Relaxed structures from a DFT study of an O vacancy near the interface of SiO2 on Si(001) (model 2)

They can include metastable forms and reference structures, such as a clean host or a free molecule. Learned potentials proposed many of the starting structures, and made any amorphous part.

A reaction's end (H8O84Si167), relaxed in r2SCAN:
259
Lattice="12.1738 0 0 0 12.1738 0 0.0833 -0.0539 29.9199" pbc="T T T"
H 12.123 8.161 0.046
Si 9.065 6.94 0.197
Si 7.032 10.734 0.541
Si 4.118 5.24 0.642
O 7.846 7.915 0.667
Si 0.926 0.405 0.827
O 8.609 5.555 0.903
O 3.871 6.789 1.045
H 3.511 1.224 1.114
Si 10.063 3.003 1.096
Si 11.16 7.747 1.082
O 2.037 11.415 1.138
Si 4.899 1.747 1.208
Si 0.028 4.093 1.207
Si 10.906 11.637 1.268
Si 7.312 8.83 1.94
O 2.98 9.091 1.875
Si 6.14 0.045 2.206
Si 8.73 4.588 2.223
Si 1.126 2.332 2.301
Si 4.734 3.752 2.352
Si 3.537 7.64 2.401
Si 2.507 10.554 2.449
Si 9.913 1.145 2.485
Si 12.049 6.061 2.455
Si 10.988 9.643 2.463
Si 6.731 4.268 3.526
Si 5.578 7.995 3.503
Si 7.917 0.658 3.634
Si 9.025 9.181 3.62
Si 4.345 11.49 3.61
Si 2.954 3.005 3.673
Si 1.79 6.672 3.696
Si 10.265 5.457 3.814
Si 0.629 10.216 3.825
Si 11.637 1.811 3.878
Si 6.117 6.12 4.892
Si 3.668 1.16 4.971
Si 7.295 2.475 4.988
Si 2.381 4.835 5.046
Si 9.628 7.345 5.044
Si 4.927 9.708 5.014
Si 8.48 10.989 5.015
Si 0.038 12.101 5.128
Si 10.956 3.654 5.157
Si 1.212 8.424 5.165
Si 4.278 5.476 6.306
Si 1.883 0.562 6.415
Si 5.473 1.826 6.351
Si 9.096 3.033 6.427
Si 7.842 6.699 6.403
Si 11.488 7.886 6.431
Si 3.09 9.09 6.402
Si 6.692 10.355 6.404
Si 10.322 11.538 6.403
Si 0.603 4.27 6.482
Si 6.079 0.006 7.741
Si 4.865 3.657 7.716
Si 3.665 7.267 7.744
Si 9.722 1.191 7.763
Si 1.234 2.398 7.769
Si 8.482 4.872 7.768
Si 12.126 6.088 7.816
Si 7.263 8.527 7.769
Si 10.921 9.726 7.783
Si 2.467 10.918 7.773
Si 7.903 0.582 9.115
Si 11.567 1.78 9.119
Si 3.049 3.038 9.116
Si 6.668 4.248 9.129
Si 1.815 6.715 9.119
Si 5.446 7.914 9.133
Si 9.09 9.119 9.13
Si 0.605 10.334 9.115
Si 4.273 11.566 9.125
Si 10.301 5.465 9.157
Si 3.647 1.203 10.492
Si 7.267 2.388 10.47
Si 10.924 3.602 10.466
Si 2.42 4.876 10.456
Si 6.079 6.099 10.482
Si 9.709 7.319 10.499
Si 1.208 8.535 10.507
Si 4.842 9.747 10.498
Si 8.501 10.944 10.499
Si 12.175 12.135 10.512
Si 9.096 2.964 11.815
Si 0.58 4.255 11.79
Si 4.246 5.488 11.818
Si 6.662 10.365 11.849
Si 1.839 0.568 11.876
Si 5.46 1.791 11.872
Si 7.89 6.732 11.86
Si 11.531 7.947 11.859
Si 3.016 9.177 11.883
Si 10.341 11.507 11.874
Si 1.223 2.444 13.138
Si 8.478 4.825 13.101
Si 12.108 6.079 13.135
Si 9.682 1.139 13.212
Si 4.87 3.662 13.171
Si 3.66 7.326 13.167
Si 7.326 8.602 13.228
Si 10.967 9.731 13.331
Si 5.991 12.12 13.272
Si 2.402 10.947 13.355
Si 11.572 1.801 14.448
Si 1.774 6.726 14.416
Si 3.054 3.04 14.501
Si 6.702 4.271 14.523
Si 10.255 5.438 14.463
Si 5.495 7.962 14.529
Si 7.834 0.508 14.588
Si 9.118 9.178 14.701
Si 0.577 10.375 14.788
Si 4.219 11.503 14.774
Si 2.511 4.955 15.732
Si 7.314 2.425 15.824
Si 10.936 3.603 15.768
Si 6.331 6.2 15.829
Si 9.378 7.125 15.861
Si 12.113 0.182 16.049
Si 3.589 1.29 15.98
Si 1.156 8.376 15.985
Si 4.851 9.579 16.137
Si 8.491 10.999 16.159
O 7.852 6.656 16.434
Si 0.571 4.44 16.991
Si 9.262 2.627 17.115
Si 4.197 6.025 17.054
Si 11.467 7.324 17.101
Si 5.486 1.967 17.2
Si 10.061 0.331 17.271
Si 3.212 8.222 17.311
Si 1.716 1.003 17.412
Si 6.772 9.966 17.534
O 12.114 5.874 17.553
O 5.157 3.297 18.068
O 5.937 0.848 18.278
H 2.115 12.029 18.264
O 8.939 3.445 18.507
O 11.322 8.032 18.551
Si 1.318 3.065 18.726
Si 4.192 4.406 18.74
O 3.026 8.505 18.926
H 11.143 5.507 19.009
Si 6.077 11.602 19.024
O 10.024 10.22 19.056
O 2.783 3.712 19.174
Si 7.266 8.432 19.378
Si 10.54 11.713 19.423
O 6.312 7.1 19.485
O 8.84 7.992 19.549
Si 10.284 8.723 19.552
O 10.462 5.338 19.677
O 4.636 11.211 19.66
O 12.12 11.734 19.855
Si 9.072 3.269 20.117
O 4.928 4.9 20.093
O 7.141 11.763 20.237
O 8.09 2.013 20.462
O 10.566 2.724 20.467
H 10.726 5.845 20.456
Si 2.99 8.27 20.53
Si 5.455 6.321 20.641
H 6.915 9.239 20.571
O 9.71 -0.023 20.747
O 2.444 12.123 20.736
Si 12.148 2.9 20.761
Si 8.203 0.515 21.028
O 4.14 7.218 21.001
O 1.487 7.827 20.959
O 11.081 8.82 20.952
Si 3.734 11.177 20.991
Si 0.874 0.034 21.111
O 8.469 4.436 21.084
O 3.259 9.666 21.28
O 0.503 1.551 21.498
Si 0.08 8.03 21.738
O 0.151 4.062 21.879
O 6.425 5.939 21.89
O 11.613 6.558 21.922
Si 7.449 4.739 22.31
O 4.606 11.644 22.258
O 0.666 11.257 22.377
H 7.943 0.432 22.469
O 6.668 3.374 22.733
Si 12.025 5.303 22.852
O 0.263 8.803 23.147
O 8.277 5.208 23.631
Si 0.1 10.361 23.574
O 4.998 1.564 23.696
O 1.175 5.728 23.653
Si 4.638 0 23.777
O 10.73 10.784 23.805
O 10.87 5.126 23.945
Si 6.141 2.624 24.068
O 3.185 11.947 24.451
Si 9.473 4.737 24.621
O 5.742 11.414 24.663
O 9.548 3.127 24.76
O 8.226 10.609 24.764
O 7.321 1.824 24.854
O 5.604 6.347 24.916
O 6.325 8.876 24.928
O 0.98 10.598 24.917
O 5.492 3.736 25.032
O 3.238 5.211 25
Si 9.735 11.082 25.043
Si 1.65 5.375 25.147
O 9.655 0.513 25.292
Si 6.748 10.376 25.352
Si 8.816 1.886 25.477
Si 4.752 5.085 25.467
Si 2.428 11.016 25.524
O 0.982 3.948 25.576
Si 6.066 7.585 25.845
O 3.329 9.715 25.873
O 9.293 5.444 26.075
O 1.252 6.597 26.144
O 10.317 10.151 26.227
O 2.94 2.466 26.527
Si 1.397 2.894 26.744
O 7.416 7.216 26.655
O 0.482 1.533 26.801
O 4.886 7.894 26.907
O 2.212 11.763 26.94
O 6.7 10.503 26.986
O 8.735 2.222 27.052
O 4.759 5.138 27.085
H 3.642 2.631 27.165
Si 8.317 6.012 27.243
Si 3.753 8.978 27.263
Si 1.101 7.405 27.547
O 12.035 8.486 27.481
Si 11.149 9.858 27.568
Si 0.925 0.222 27.681
O 7.334 4.806 27.728
O 12.035 11.191 27.839
O 2.447 8.255 27.882
O 5.473 2.9 28.063
O 1.154 3.676 28.122
Si 5.8 4.496 28.126
O 5.524 0.272 28.255
O 4.434 10.026 28.309
Si 5.848 10.843 28.354
O 9.294 0.137 28.5
O 9.154 6.599 28.506
Si 8.872 1.702 28.558
O 0.929 6.258 28.697
O 10.03 9.774 28.765
Si 5.871 1.654 29.037
O 1.254 0.752 29.179
O 7.46 1.786 29.336
Si 1.319 4.772 29.276
O 9.878 2.637 29.407
O 5.503 5.117 29.582
Si 9.403 11.077 29.586
O 2.891 4.712 29.728

A reaction's end (H8O84Si167), relaxed in r2SCAN:
259
Lattice="12.1738 0 0 0 12.1738 0 0.0833 -0.0539 29.9199" pbc="T T T"
H 12.138 8.167 0.055
Si 9.072 6.949 0.185
Si 7.019 10.735 0.538
Si 4.132 5.243 0.635
O 7.853 7.919 0.666
Si 0.926 0.404 0.828
O 8.623 5.56 0.89
O 3.888 6.792 1.043
H 3.512 1.226 1.112
Si 10.065 3.006 1.087
Si 11.165 7.751 1.081
O 2.035 11.414 1.143
Si 4.9 1.75 1.203
Si 0.032 4.096 1.205
Si 10.901 11.639 1.266
Si 7.314 8.832 1.938
O 2.983 9.09 1.877
Si 6.136 0.047 2.205
Si 8.734 4.593 2.212
Si 1.127 2.333 2.301
Si 4.735 3.753 2.35
Si 3.544 7.639 2.4
Si 9.913 1.149 2.483
Si 12.05 6.063 2.456
Si 10.988 9.646 2.463
Si 2.507 10.552 2.452
Si 6.734 4.271 3.52
Si 5.582 7.995 3.505
Si 7.918 0.659 3.632
Si 9.025 9.183 3.62
Si 4.345 11.491 3.613
Si 2.956 3.005 3.672
Si 1.794 6.67 3.693
Si 10.265 5.458 3.812
Si 0.629 10.216 3.827
Si 11.637 1.812 3.877
Si 6.12 6.118 4.893
Si 3.668 1.161 4.973
Si 7.297 2.477 4.986
Si 2.383 4.834 5.046
Si 9.629 7.345 5.044
Si 4.929 9.709 5.016
Si 8.481 10.99 5.016
Si 0.038 12.102 5.128
Si 10.957 3.655 5.157
Si 1.215 8.422 5.165
Si 4.28 5.474 6.308
Si 1.883 0.561 6.417
Si 5.475 1.826 6.351
Si 9.097 3.032 6.428
Si 7.844 6.698 6.405
Si 11.49 7.884 6.432
Si 3.092 9.089 6.404
Si 6.694 10.355 6.407
Si 10.323 11.537 6.405
Si 0.605 4.269 6.482
Si 6.08 0.006 7.744
Si 4.866 3.655 7.719
Si 3.667 7.265 7.747
Si 9.722 1.19 7.766
Si 1.234 2.396 7.771
Si 8.484 4.87 7.771
Si 12.127 6.086 7.818
Si 7.265 8.525 7.772
Si 10.923 9.724 7.784
Si 2.469 10.916 7.775
Si 7.903 0.582 9.12
Si 11.568 1.777 9.122
Si 3.05 3.034 9.12
Si 6.669 4.247 9.133
Si 1.816 6.711 9.122
Si 5.448 7.911 9.138
Si 9.092 9.117 9.132
Si 0.606 10.33 9.118
Si 4.274 11.563 9.13
Si 10.304 5.461 9.159
Si 3.646 1.198 10.499
Si 7.267 2.387 10.476
Si 10.927 3.599 10.469
Si 2.421 4.872 10.461
Si 6.08 6.096 10.488
Si 9.711 7.316 10.502
Si 1.209 8.531 10.511
Si 4.844 9.744 10.504
Si 8.504 10.942 10.502
Si 12.176 12.131 10.516
Si 9.099 2.962 11.82
Si 0.582 4.25 11.797
Si 4.247 5.483 11.824
Si 1.838 0.562 11.885
Si 5.458 1.789 11.879
Si 7.894 6.727 11.864
Si 11.532 7.942 11.865
Si 3.017 9.171 11.889
Si 6.667 10.361 11.853
Si 10.344 11.502 11.879
Si 1.226 2.439 13.148
Si 8.484 4.822 13.107
Si 12.107 6.072 13.142
Si 9.688 1.136 13.215
Si 4.866 3.659 13.182
Si 3.658 7.319 13.174
Si 7.331 8.598 13.232
Si 10.968 9.726 13.338
Si 5.994 12.118 13.275
Si 2.399 10.937 13.364
Si 1.77 6.717 14.424
Si 11.574 1.798 14.459
Si 3.05 3.038 14.518
Si 6.705 4.268 14.524
Si 10.258 5.433 14.478
Si 5.499 7.957 14.529
Si 7.84 0.505 14.589
Si 9.122 9.167 14.711
Si 0.575 10.358 14.802
Si 4.223 11.496 14.774
Si 7.324 2.423 15.824
Si 10.944 3.599 15.786
Si 2.487 4.949 15.753
Si 6.332 6.196 15.829
Si 9.381 7.116 15.884
Si 3.598 1.28 15.986
Si 1.138 8.35 16.002
Si 12.117 0.175 16.056
Si 4.853 9.572 16.137
Si 8.49 10.994 16.158
O 7.848 6.648 16.445
Si 0.552 4.443 17.045
Si 4.192 6.029 17.041
Si 9.264 2.634 17.129
Si 5.501 1.958 17.197
Si 11.46 7.286 17.151
Si 10.063 0.317 17.277
Si 3.205 8.223 17.306
Si 1.728 0.989 17.418
Si 6.773 9.963 17.536
O 12.073 5.845 17.625
O 5.174 3.295 18.06
O 5.982 0.856 18.284
H 2.121 12.01 18.265
O 8.933 3.486 18.519
O 11.326 8.064 18.564
Si 1.347 3.047 18.737
Si 4.208 4.41 18.714
O 3.029 8.518 18.918
Si 6.089 11.605 19.028
O 9.919 10.188 19.126
O 2.812 3.704 19.189
Si 7.283 8.41 19.36
Si 10.528 11.662 19.416
O 6.278 7.118 19.463
O 8.842 7.892 19.508
Si 10.257 8.686 19.575
O 4.636 11.255 19.66
O 12.114 11.629 19.824
Si 9.022 3.257 20.123
O 4.947 4.901 20.075
O 7.165 11.75 20.238
O 10.583 2.939 20.419
O 8.093 2.001 20.507
Si 2.982 8.283 20.52
Si 5.447 6.336 20.637
H 6.993 9.221 20.566
O 9.748 0.025 20.738
O 2.418 12.122 20.733
Si 12.169 2.891 20.758
O 1.477 7.863 20.948
Si 8.222 0.487 21.046
O 8.462 4.487 21.023
O 4.115 7.208 20.99
O 11.036 8.783 20.981
Si 3.727 11.195 20.987
Si 0.839 -0.024 21.086
O 3.282 9.674 21.267
O 0.379 1.476 21.451
H 3.925 4.094 21.687
Si 0.062 7.994 21.732
O 0.238 4.006 21.908
O 6.446 5.979 21.866
O 11.661 6.5 21.875
Si 7.465 4.78 22.292
O 4.592 11.665 22.254
O 0.653 11.198 22.353
H 7.971 0.386 22.485
O 3.761 4.22 22.626
O 6.701 3.411 22.725
H 2.941 4.722 22.68
Si 12.057 5.277 22.831
O 0.234 8.759 23.153
O 8.324 5.245 23.592
O 1.221 5.68 23.644
Si 0.086 10.322 23.567
O 5.018 1.573 23.677
Si 4.634 0.02 23.774
O 10.722 10.769 23.801
O 10.908 5.118 23.936
Si 6.135 2.659 24.05
O 3.178 11.969 24.448
Si 9.498 4.752 24.602
O 9.549 3.143 24.743
O 5.73 11.414 24.654
O 7.321 1.85 24.829
O 8.217 10.622 24.764
O 5.571 6.362 24.878
O 6.333 8.876 24.921
O 0.98 10.584 24.896
O 5.498 3.745 25.048
Si 9.729 11.091 25.036
O 3.198 5.247 25.15
Si 1.608 5.374 25.183
O 9.652 0.527 25.26
Si 6.739 10.379 25.347
Si 8.813 1.9 25.456
Si 4.747 5.095 25.463
Si 2.421 11.022 25.508
O 0.942 3.943 25.593
Si 6.054 7.579 25.826
O 3.333 9.728 25.852
O 9.306 5.458 26.057
O 1.14 6.609 26.128
O 10.308 10.173 26.231
O 2.918 2.445 26.53
O 7.396 7.185 26.638
O 0.462 1.531 26.814
Si 1.381 2.889 26.753
O 4.881 7.905 26.892
O 2.189 11.756 26.928
O 8.74 2.22 27.036
O 6.685 10.506 26.982
H 3.633 2.658 27.139
O 4.831 5.172 27.082
Si 8.328 6.009 27.234
Si 3.742 8.981 27.241
Si 1.068 7.412 27.54
O 12.008 8.496 27.5
Si 11.128 9.87 27.577
Si 0.915 0.219 27.685
O 7.382 4.787 27.753
O 2.428 8.251 27.837
O 12.021 11.195 27.858
O 5.478 2.907 28.057
O 1.159 3.675 28.132
Si 5.836 4.497 28.127
O 5.511 0.274 28.254
O 4.415 10.027 28.299
Si 5.83 10.843 28.347
O 9.29 0.141 28.496
Si 8.871 1.706 28.545
O 9.161 6.621 28.491
O 0.93 6.263 28.693
O 10.005 9.78 28.768
Si 5.868 1.658 29.029
O 1.262 0.748 29.18
O 7.458 1.786 29.324
Si 1.327 4.78 29.277
O 9.877 2.639 29.399
O 5.524 5.111 29.587
Si 9.388 11.085 29.588
O 2.902 4.726 29.721

A reaction's end (H8O84Si167), relaxed in r2SCAN:
259
Lattice="12.1738 0 0 0 12.1738 0 0.0833 -0.0539 29.9199" pbc="T T T"
H 12.08 8.167 0.051
Si 9.033 6.96 0.258
Si 7.006 10.751 0.554
Si 4.027 5.239 0.679
O 7.817 7.955 0.676
Si 0.907 0.415 0.835
O 8.55 5.602 0.992
H 3.499 1.218 1.139
Si 10.017 3.009 1.105
O 3.797 6.794 1.059
Si 11.138 7.755 1.106
O 2.018 11.425 1.146
Si 4.882 1.753 1.232
Si 12.149 4.094 1.226
Si 10.884 11.642 1.26
O 2.956 9.098 1.888
Si 7.285 8.852 1.96
Si 6.124 0.053 2.221
Si 1.101 2.338 2.304
Si 8.698 4.582 2.261
Si 4.699 3.755 2.373
Si 3.503 7.646 2.417
Si 9.892 1.144 2.487
Si 12.025 6.062 2.471
Si 10.97 9.656 2.47
Si 2.488 10.563 2.455
Si 6.702 4.257 3.543
Si 5.558 7.988 3.502
Si 7.907 0.65 3.641
Si 9.012 9.179 3.625
Si 4.331 11.486 3.614
Si 2.929 2.993 3.684
Si 1.769 6.664 3.708
Si 10.252 5.443 3.834
Si 0.615 10.216 3.829
Si 11.62 1.803 3.878
Si 6.104 6.114 4.893
Si 3.656 1.15 4.974
Si 7.283 2.463 4.993
Si 9.617 7.338 5.043
Si 4.916 9.7 5.01
Si 8.474 10.982 5.018
Si 2.369 4.825 5.051
Si 0.031 12.097 5.127
Si 10.952 3.641 5.165
Si 1.201 8.419 5.163
Si 5.467 1.809 6.349
Si 4.271 5.46 6.303
Si 1.879 0.545 6.415
Si 9.09 3.016 6.423
Si 7.835 6.684 6.396
Si 11.484 7.867 6.423
Si 3.086 9.075 6.394
Si 6.686 10.34 6.395
Si 10.321 11.522 6.397
Si 0.601 4.25 6.486
Si 6.083 -0.011 7.729
Si 4.866 3.64 7.71
Si 3.664 7.251 7.733
Si 9.728 1.174 7.752
Si 1.24 2.379 7.768
Si 8.481 4.856 7.756
Si 12.126 6.07 7.807
Si 7.263 8.51 7.754
Si 10.929 9.706 7.765
Si 2.473 10.898 7.764
Si 7.914 0.555 9.093
Si 11.575 1.752 9.108
Si 3.058 3.013 9.11
Si 6.672 4.23 9.117
Si 10.304 5.436 9.14
Si 1.82 6.691 9.105
Si 5.452 7.892 9.115
Si 9.102 9.087 9.098
Si 0.613 10.305 9.097
Si 4.285 11.541 9.109
Si 7.287 2.364 10.439
Si 10.938 3.576 10.447
Si 2.435 4.855 10.44
Si 3.665 1.171 10.476
Si 6.086 6.083 10.466
Si 9.714 7.289 10.471
Si 1.218 8.508 10.487
Si 4.865 9.723 10.477
Si 8.531 10.908 10.457
Si 12.19 12.102 10.491
Si 5.492 1.755 11.836
Si 9.112 2.931 11.79
Si 0.598 4.226 11.766
Si 4.259 5.47 11.804
Si 7.904 6.704 11.838
Si 11.537 7.906 11.825
Si 3.037 9.15 11.848
Si 6.714 10.315 11.805
Si 10.361 11.457 11.842
Si 1.857 0.522 11.852
Si 1.254 2.407 13.095
Si 4.912 3.632 13.124
Si 8.495 4.795 13.068
Si 12.121 6.048 13.105
Si 3.67 7.314 13.15
Si 9.71 1.093 13.164
Si 7.357 8.568 13.216
Si 6.064 12.074 13.204
Si 10.972 9.675 13.3
Si 2.423 10.897 13.331
Si 11.603 1.743 14.385
Si 3.101 2.998 14.435
Si 10.272 5.401 14.428
Si 1.774 6.719 14.389
Si 6.731 4.237 14.495
Si 5.52 7.932 14.505
Si 7.883 0.469 14.557
Si 9.147 9.125 14.71
Si 0.585 10.277 14.749
Si 4.311 11.432 14.667
Si 2.555 4.931 15.633
Si 10.968 3.549 15.693
Si 3.759 1.218 15.831
Si 7.403 2.4 15.787
Si 6.348 6.164 15.797
Si 12.148 0.093 15.948
Si 9.403 7.058 15.87
Si 1.109 8.3 16.027
Si 4.862 9.55 16.105
Si 8.52 10.971 16.147
O 7.864 6.604 16.42
Si 0.637 4.348 16.854
Si 4.201 6.014 16.982
Si 1.911 0.751 17.144
Si 9.339 2.601 17.104
Si 10.121 0.303 17.227
Si 5.582 1.971 17.15
Si 11.456 7.133 17.199
Si 3.199 8.2 17.281
O 12.165 5.701 17.533
Si 6.747 9.999 17.522
O 5.301 3.35 17.969
H 2.259 11.836 18.097
O 5.982 0.901 18.297
Si 1.563 2.773 18.267
O 9.025 3.41 18.518
Si 4.243 4.38 18.631
O 11.192 7.644 18.71
O 3.006 8.478 18.893
O 10.501 10.125 18.856
O 2.892 3.507 18.98
Si 6.062 11.643 19.026
H 0.675 2.309 19.337
Si 10.702 11.665 19.331
O 6.34 7.099 19.44
Si 7.2 8.504 19.387
O 8.797 8.243 19.635
Si 10.35 8.692 19.573
O 4.611 11.32 19.674
O 12.22 11.967 19.843
O 4.841 4.943 20.028
Si 9.141 3.237 20.131
O 7.147 11.768 20.226
O 10.72 3.053 20.427
H 1.829 3.998 20.456
Si 2.961 8.297 20.506
O 8.318 1.92 20.555
Si 5.438 6.345 20.586
H 6.704 9.261 20.56
O 9.754 11.915 20.629
O 2.473 0.133 20.842
O 0.97 4.257 20.808
Si 8.315 0.377 21.015
O 8.462 4.456 20.969
O 4.17 7.298 20.975
O 1.49 7.798 20.973
O 11.108 8.827 20.983
Si 3.702 11.252 21.005
Si 0.885 0.227 21.171
O 3.158 9.746 21.184
Si 12.049 3.196 21.351
O 0.479 1.719 21.649
O 6.414 5.928 21.819
Si 0.086 7.998 21.769
O 11.582 6.553 22.012
Si 7.47 4.755 22.235
O 4.606 11.587 22.295
O 0.616 11.359 22.355
H 8.102 0.25 22.458
O 6.691 3.389 22.656
O 11.541 3.928 22.7
O 0.309 8.862 23.13
Si 11.803 5.452 23.164
O 8.313 5.228 23.539
Si 0.087 10.417 23.537
O 5.074 1.551 23.658
O 1.111 5.739 23.717
Si 4.655 0.004 23.793
O 10.703 10.797 23.774
Si 6.188 2.651 24.011
O 10.757 5.676 24.369
O 3.192 12.018 24.467
Si 9.396 4.895 24.707
O 5.723 11.408 24.713
O 7.411 1.91 24.781
O 9.619 3.286 24.81
O 8.222 10.702 24.81
O 0.951 10.7 24.885
O 5.51 3.752 24.971
O 3.255 5.227 24.953
O 5.651 6.354 24.953
O 6.375 8.881 25.011
Si 9.748 11.161 25.027
O 9.719 0.608 25.22
Si 1.671 5.388 25.177
Si 8.892 1.988 25.442
Si 4.764 5.088 25.445
Si 6.761 10.4 25.405
Si 2.396 11.086 25.514
O 0.994 3.967 25.606
Si 6.003 7.605 25.916
O 3.256 9.763 25.87
O 8.989 5.485 26.142
O 1.313 6.608 26.192
O 10.332 10.247 26.221
O 2.91 2.495 26.579
O 0.44 1.551 26.824
Si 1.364 2.909 26.778
O 4.72 7.887 26.849
O 7.229 7.259 26.911
O 2.191 11.815 26.941
O 8.755 2.246 27.029
O 6.704 10.53 27.037
O 4.73 5.116 27.063
H 3.603 2.593 27.242
Si 3.663 9.019 27.26
Si 8.161 6.034 27.392
O 11.975 8.486 27.461
Si 1.061 7.429 27.569
Si 11.128 9.883 27.566
Si 0.901 0.243 27.699
O 7.257 4.78 27.889
O 2.361 8.338 27.929
O 12.043 11.187 27.883
O 5.363 2.887 28.095
O 1.075 3.69 28.148
Si 5.703 4.479 28.167
O 5.46 0.27 28.281
O 4.408 10.024 28.303
Si 5.813 10.848 28.38
O 9.271 0.16 28.496
Si 8.846 1.724 28.537
O 9.115 6.587 28.579
O 0.877 6.282 28.719
O 9.992 9.794 28.747
Si 5.824 1.65 29.052
O 1.242 0.777 29.193
O 7.419 1.803 29.286
Si 1.241 4.789 29.296
O 9.833 2.654 29.416
O 5.387 5.12 29.604
Si 9.374 11.093 29.575
O 2.803 4.705 29.773
